Relaxed structures from a DFT study of an O vacancy near the interface of Al2O3 on cation-terminated In0.5Ga0.5As(001)

They can include metastable forms and reference structures, such as a clean host or a free molecule. Learned potentials proposed many of the starting structures, and made any amorphous part.

A periodic cell (Al58As48Ga28H2In28O97, charge -1, net moment 1 μB), relaxed in HSE06:
261
Lattice="11.849 0 0 0 11.7451 0 0.4268 0.5867 31.418" pbc="T T T"
In 0.448 0.176 0.044
O 7.889 10.63 0.118
Ga 6.211 5.891 0.234
Ga 2.683 3.368 0.267
In 11.365 6.646 0.329
In 6.143 0.092 0.429
Ga 2.903 9.236 0.903
Ga 8.926 9.28 0.867
As 4.275 4.921 1.594
As 7.502 1.91 1.686
As 10.127 4.825 1.704
As 1.637 1.742 1.843
As 7.373 7.583 1.786
As 1.471 7.574 1.869
As 10.496 10.838 1.869
As 4.409 10.725 2.023
In 11.811 3.297 3.075
In 5.808 3.352 3.08
Ga 8.951 0.465 3.184
Ga 2.982 6.185 3.261
Ga 8.807 6.212 3.257
In 11.861 9.218 3.343
Ga 2.965 0.438 3.405
In 5.95 9.097 3.359
As 10.253 1.918 4.703
As 1.572 4.707 4.668
As 7.448 4.715 4.688
As 10.224 7.689 4.714
As 7.594 10.664 4.675
As 4.383 1.902 4.762
As 4.278 7.689 4.772
As 1.641 10.631 4.812
In 5.98 0.361 6.149
In 11.86 6.217 6.132
In 11.835 0.399 6.152
Ga 2.95 3.304 6.183
Ga 8.861 3.317 6.167
In 5.923 6.213 6.174
Ga 8.904 9.181 6.168
Ga 2.977 9.164 6.257
As 10.268 4.757 7.634
As 7.531 7.7 7.637
As 10.278 10.637 7.639
As 1.606 1.822 7.656
As 7.551 1.816 7.665
As 4.335 4.75 7.658
As 1.594 7.669 7.665
As 4.385 10.643 7.659
Ga 8.923 0.34 9.11
Ga 2.993 0.35 9.098
In 5.948 3.288 9.109
In 11.856 3.286 9.111
Ga 2.982 6.208 9.105
Ga 8.916 6.23 9.082
In 5.949 9.153 9.123
In 11.853 9.155 9.105
As 4.368 1.806 10.578
As 10.302 1.785 10.597
As 1.61 4.761 10.577
As 7.568 4.761 10.57
As 4.375 7.639 10.582
As 10.295 7.654 10.587
As 1.615 10.616 10.563
As 7.57 10.6 10.586
In 6.008 0.365 12.028
Ga 2.989 3.286 11.999
Ga 8.947 3.291 12.018
Ga 2.965 9.101 11.976
Ga 8.92 9.102 12.036
In 11.895 0.316 12.079
In 6.002 6.211 12.078
In 11.896 6.21 12.087
As 4.373 10.556 13.363
As 1.628 1.863 13.494
As 7.598 1.858 13.5
As 4.385 4.706 13.489
As 10.288 10.537 13.509
As 10.335 4.695 13.551
As 7.622 7.636 13.587
As 1.636 7.693 13.56
Ga 3.053 0.315 14.756
Ga 8.969 0.343 14.899
Ga 3.031 6.165 14.936
In 5.964 9.189 14.893
In 5.943 3.244 14.998
In 11.916 3.272 15.095
Ga 8.996 6.109 15.068
In 11.786 9.043 15.063
As 1.597 10.729 16.22
As 4.514 1.497 16.324
As 7.462 10.779 16.319
As 4.496 7.598 16.373
As 10.373 1.634 16.487
As 7.623 4.574 16.522
As 1.766 4.733 16.495
As 10.391 7.46 16.677
Ga 2.896 9.075 17.411
Ga 8.765 9.114 17.498
Ga 3.087 2.925 17.624
In 6.4 6.469 17.793
In 0.417 0.523 18.002
Ga 8.875 2.854 17.999
O 1.549 8.006 18.169
In 6.115 0.404 18.268
In 0.507 6.2 18.314
O 7.384 8.169 18.386
O 1.651 2.125 18.578
O 7.896 1.488 18.905
O 4.367 3.326 18.939
H 9.627 3.762 19.015
O 2.855 10.015 19.1
O 8.796 10.137 19.13
O 3.43 6.01 19.523
O 4.385 0.685 19.575
Al 1.412 8.977 19.614
O 5.769 10.236 19.692
O 0.785 4.611 19.758
Al 4.63 4.821 19.793
O 6.112 5.821 19.78
Al 7.259 9.288 19.768
O 11.562 9.318 19.867
O 11.706 11.742 19.918
Al 1.214 2.946 20.072
Al 10.251 10.612 20.126
Al 4.094 10.776 20.147
O 11.847 6.935 20.465
Al 4.441 2.23 20.558
Al 8.091 1.44 20.724
O 11.531 2.473 20.804
O 6.345 2.17 20.863
Al 3.17 6.796 21.008
O 2.339 8.302 20.961
O 9.65 0.454 21.095
O 2.667 2.914 21.088
Al 0.533 5.493 21.242
O 7.259 8.177 21.188
Al 11.073 8.315 21.346
O 4.83 3.99 21.366
Al 6.265 6.68 21.357
O 9.647 9.514 21.418
O 8.644 3.058 21.476
Al 11.492 0.811 21.613
O 3.255 10.595 21.806
Al 10.367 3.252 21.931
Al 6.779 3.64 21.883
O 7.424 11.875 21.868
O 2.192 5.64 21.99
O 4.626 6.904 21.994
O 4.389 1.159 22.131
O 11.04 4.876 22.221
O 7.012 5.388 22.323
O 1.322 0.895 22.356
Al 3.137 4.059 22.44
O 9.966 7.351 22.465
Al 8.556 8.502 22.487
O 0.413 8.995 22.527
Al 2.227 9.221 22.492
Al 6.068 1.032 22.564
Al 9.063 11.412 22.766
Al 2.951 12.101 22.785
O 10.949 11.373 22.987
O 11.082 2.277 23.23
O 6.608 2.627 23.314
Al 10.366 5.989 23.484
O 1.667 3.715 23.595
O 2.95 8.063 23.647
O 4.225 4.731 23.688
O 8.596 9.901 23.657
Al 1.108 2.025 23.762
Al 3.863 6.525 23.811
O 7.665 7.613 23.813
Al 11.87 10.163 23.817
O 8.937 1.084 23.899
Al 7.403 5.902 24.004
O 1.843 10.266 24.089
O 9.048 5.091 24.197
O 2.881 1.272 24.316
O 6.272 12.124 24.317
Al 7.432 1.695 24.532
O 11.816 6.307 24.458
Al 1.248 5.055 24.738
O 5.311 6.747 24.783
Al 10.381 1.615 24.89
Al 2.45 8.914 25.124
Al 8.225 8.867 25.086
O 12.163 1.369 25.182
O 6.879 4.748 25.217
O 11.06 9.469 25.208
Al 5.106 4.701 25.256
O 2.691 5.89 25.256
O 6.4 9.46 25.398
O 9.516 7.486 25.558
Al 8.622 4.074 25.686
Al 11.454 7.702 25.737
Al 3.791 1.457 25.842
O 10.322 3.292 25.792
Al 6.16 11.167 25.813
O 4.691 3.041 25.94
Al 5.439 8.089 25.947
O 7.929 2.448 25.97
O 1.29 8.254 26.237
O 9.815 12.167 26.242
O 1.101 4.243 26.305
O 3.77 8.676 26.25
O 4.667 11.787 26.465
O 8.635 9.637 26.667
Al 10.333 10.433 26.661
Al 0.843 0.943 26.772
O 4.583 5.352 26.941
Al 2.671 5.051 27.029
O 12.183 11.068 26.975
O 2.481 1.425 27.062
Al 11.513 3.565 27.101
O 11.18 6.513 27.096
Al 9.418 6.621 27.087
O 8.747 5.017 27.208
O 6.581 7.433 27.175
O 7.036 11.967 27.172
Al 8.533 1.225 27.345
Al 2.661 8.017 27.635
Al 4.905 3.637 27.724
O 11.655 1.943 27.808
O 1.953 6.384 28
Al 7.655 8.833 28.041
O 10.873 9.358 28.144
O 3.165 3.746 28.177
Al 5.607 6.317 28.241
Al 5.502 12.05 28.323
O 4.993 2.044 28.411
O 8.616 2.618 28.44
O 6.278 4.619 28.526
Al 12.143 6.121 28.508
O 8.875 7.438 28.489
O 4.2 7.516 28.491
O 6.072 9.672 28.466
Al 0.47 10.254 28.505
Al 7.998 4.175 28.616
Al 3.179 1.873 28.7
O 11.801 4.389 28.693
O 2.055 9.442 28.691
O 9.369 12.054 28.814
O 3.802 11.825 29.065
Al 10.86 1.157 29.225
Al 10.015 8.462 29.455
Al 5.205 8.568 29.501
O 8.5 9.546 29.463
O 11.966 11.545 29.642
O 11.466 7.156 29.708
Al 3.044 10.481 29.784
Al 8.161 11.203 29.779
O 6.587 12.029 29.801
O 1.921 2.067 29.905
O 6.147 7.112 29.946
Al 0.726 3.396 30.02
O 11.255 2.28 30.534
O 4.184 9.392 30.635
H 4.246 3.351 30.789
O 1.509 4.601 31.023
O 10.397 8.796 31.188
O 2.197 10.864 31.266
In 8.719 4.445 31.367

A periodic cell (Al58As48Ga28H2In28O97, charge -2), relaxed in HSE06:
261
Lattice="11.849 0 0 0 11.7451 0 0.4268 0.5867 31.418" pbc="T T T"
In 0.444 0.172 0.026
O 7.899 10.639 0.116
Ga 6.313 5.775 0.216
Ga 2.685 3.426 0.32
In 6.158 0.108 0.426
In 11.346 6.642 0.351
Ga 2.903 9.233 0.906
Ga 8.907 9.276 0.898
As 4.228 5.013 1.608
As 7.475 1.968 1.666
As 10.062 4.838 1.694
As 1.607 1.757 1.84
As 7.312 7.633 1.797
As 1.44 7.603 1.889
As 10.472 10.867 1.868
As 4.395 10.751 2.017
In 11.771 3.326 3.05
In 5.755 3.396 3.036
Ga 8.909 0.507 3.159
Ga 8.759 6.261 3.234
Ga 2.926 6.192 3.284
In 11.83 9.254 3.346
Ga 2.942 0.462 3.396
In 5.943 9.143 3.377
As 10.223 1.946 4.696
As 1.513 4.724 4.69
As 7.413 4.739 4.672
As 10.191 7.72 4.716
As 7.569 10.718 4.697
As 4.354 1.939 4.755
As 4.247 7.722 4.774
As 1.622 10.655 4.819
In 11.807 0.427 6.137
Ga 8.826 3.347 6.15
In 11.815 6.248 6.138
In 5.947 0.408 6.15
Ga 2.915 3.325 6.178
In 5.894 6.238 6.156
Ga 8.877 9.215 6.164
Ga 2.956 9.186 6.26
As 10.231 4.78 7.641
As 7.505 7.721 7.635
As 10.257 10.665 7.643
As 1.577 1.841 7.662
As 7.527 1.849 7.673
As 4.308 4.774 7.655
As 1.567 7.69 7.671
As 4.361 10.672 7.665
Ga 2.967 0.372 9.099
Ga 8.9 0.367 9.106
In 5.922 3.32 9.107
In 11.829 3.31 9.104
Ga 2.958 6.229 9.101
Ga 8.886 6.255 9.083
In 5.927 9.177 9.116
In 11.83 9.18 9.103
As 4.348 1.828 10.581
As 10.282 1.808 10.601
As 1.589 4.778 10.58
As 7.545 4.783 10.581
As 4.355 7.66 10.583
As 10.274 7.676 10.591
As 1.595 10.635 10.571
As 7.552 10.619 10.588
In 5.99 0.385 12.024
Ga 2.97 3.305 11.999
Ga 8.929 3.311 12.02
Ga 2.948 9.118 11.976
Ga 8.903 9.123 12.036
In 11.875 0.337 12.078
In 5.981 6.235 12.08
In 11.877 6.23 12.084
As 4.359 10.572 13.365
As 1.615 1.878 13.498
As 7.584 1.872 13.503
As 4.369 4.723 13.492
As 10.274 10.554 13.515
As 10.321 4.712 13.557
As 1.622 7.706 13.564
As 7.609 7.652 13.593
Ga 3.041 0.329 14.758
Ga 8.958 0.36 14.904
Ga 3.018 6.18 14.94
In 5.953 9.206 14.894
In 5.93 3.26 14.996
In 11.907 3.289 15.096
Ga 8.984 6.125 15.072
In 11.774 9.057 15.064
As 1.589 10.739 16.225
As 4.511 1.505 16.323
As 7.457 10.786 16.326
As 4.49 7.611 16.375
As 10.37 1.647 16.492
As 7.612 4.585 16.526
As 1.761 4.742 16.502
As 10.388 7.468 16.681
Ga 2.891 9.085 17.412
Ga 8.764 9.122 17.504
Ga 3.089 2.932 17.626
In 6.392 6.481 17.798
In 0.412 0.531 18.009
Ga 8.873 2.866 18
O 1.55 8.01 18.174
In 6.117 0.411 18.268
In 0.506 6.205 18.325
O 7.384 8.177 18.391
O 1.657 2.127 18.579
O 7.907 1.487 18.902
O 4.373 3.325 18.939
H 9.62 3.78 19.014
O 2.859 10.017 19.105
O 8.804 10.138 19.137
O 3.442 6.008 19.527
O 4.388 0.681 19.569
Al 1.42 8.978 19.622
O 5.773 10.231 19.703
O 0.797 4.609 19.762
Al 4.64 4.817 19.799
O 6.121 5.819 19.782
Al 7.266 9.289 19.78
O 11.57 9.313 19.877
O 11.717 11.737 19.923
Al 1.223 2.944 20.076
Al 10.262 10.609 20.135
Al 4.102 10.773 20.151
O 11.852 6.928 20.467
Al 4.449 2.224 20.559
Al 8.102 1.429 20.722
O 11.536 2.469 20.794
O 6.354 2.158 20.853
Al 3.183 6.789 21.016
O 2.347 8.294 20.964
O 9.66 0.445 21.095
O 2.678 2.911 21.09
Al 0.543 5.487 21.249
O 7.27 8.169 21.191
O 4.843 3.979 21.367
Al 6.276 6.672 21.365
Al 11.082 8.308 21.354
O 9.653 9.506 21.423
O 8.653 3.047 21.471
Al 11.5 0.814 21.629
O 3.266 10.581 21.808
Al 10.377 3.246 21.93
Al 6.786 3.626 21.881
O 7.431 11.855 21.853
O 2.202 5.631 21.991
O 4.638 6.897 21.998
O 4.399 1.139 22.12
O 11.051 4.867 22.224
O 7.025 5.374 22.318
O 1.338 0.885 22.352
Al 3.145 4.053 22.449
O 9.978 7.34 22.468
Al 8.565 8.487 22.494
O 0.423 8.983 22.532
Al 2.236 9.209 22.499
Al 6.078 1.009 22.558
Al 9.073 11.39 22.764
Al 2.963 12.086 22.788
O 10.96 11.353 22.984
O 11.099 2.246 23.207
O 6.615 2.604 23.302
Al 10.378 5.98 23.496
O 1.676 3.705 23.598
O 4.238 4.723 23.69
O 2.957 8.05 23.651
O 8.602 9.883 23.662
Al 1.132 2.009 23.766
Al 3.869 6.514 23.832
O 7.675 7.59 23.81
Al 11.881 10.151 23.826
O 8.948 1.07 23.881
Al 7.425 5.878 24.001
O 1.856 10.258 24.088
O 9.062 5.064 24.185
O 2.898 1.268 24.31
O 6.287 12.098 24.301
Al 7.442 1.675 24.521
O 11.834 6.29 24.462
Al 1.261 5.038 24.757
O 5.316 6.736 24.797
Al 10.396 1.591 24.879
Al 8.231 8.843 25.094
Al 2.463 8.909 25.13
O 12.179 1.335 25.169
O 6.894 4.729 25.208
O 11.071 9.448 25.21
Al 5.122 4.691 25.266
O 2.706 5.874 25.265
O 6.408 9.437 25.395
O 9.533 7.459 25.55
Al 8.64 4.047 25.689
Al 11.47 7.686 25.745
Al 3.807 1.447 25.845
O 10.348 3.269 25.761
Al 6.166 11.145 25.801
O 4.712 3.025 25.934
O 7.941 2.423 25.954
Al 5.447 8.072 25.972
O 1.305 8.238 26.234
O 9.829 12.133 26.213
O 1.115 4.221 26.315
O 3.78 8.674 26.252
O 4.671 11.763 26.444
O 8.646 9.611 26.67
Al 10.343 10.41 26.671
Al 0.854 0.925 26.771
O 4.61 5.332 26.951
O 12.198 11.047 26.971
O 2.492 1.413 27.056
Al 11.51 3.55 27.105
Al 2.694 5.031 27.051
O 11.201 6.508 27.105
Al 9.436 6.599 27.091
O 8.792 4.99 27.194
O 6.612 7.413 27.17
O 7.044 11.946 27.153
Al 8.558 1.183 27.319
Al 2.677 8 27.642
Al 4.952 3.615 27.727
O 11.662 1.925 27.792
O 1.964 6.368 28.007
Al 7.661 8.806 28.05
O 3.203 3.726 28.18
O 10.88 9.346 28.152
Al 5.663 6.284 28.259
Al 5.515 12.016 28.321
O 5.01 2.013 28.397
O 8.768 2.581 28.367
O 6.35 4.569 28.493
Al 12.153 6.109 28.527
O 8.896 7.425 28.487
O 4.222 7.497 28.471
O 6.072 9.652 28.463
Al 0.475 10.248 28.512
Al 3.196 1.861 28.698
Al 8.11 4.125 28.656
O 11.821 4.374 28.69
O 2.06 9.428 28.691
O 9.376 11.995 28.788
O 3.812 11.802 29.054
Al 10.834 1.166 29.208
Al 5.216 8.534 29.51
Al 10.019 8.451 29.469
O 8.493 9.519 29.474
O 11.957 11.547 29.629
O 11.48 7.157 29.72
Al 3.055 10.462 29.782
Al 8.168 11.18 29.783
O 6.601 12.017 29.793
O 1.935 2.059 29.896
O 6.162 7.084 29.927
Al 0.738 3.386 30.027
O 11.273 2.259 30.526
O 4.185 9.369 30.637
H 4.232 3.374 30.837
O 1.504 4.604 31.026
O 10.383 8.793 31.205
In 8.687 4.506 31.275
O 2.2 10.858 31.256
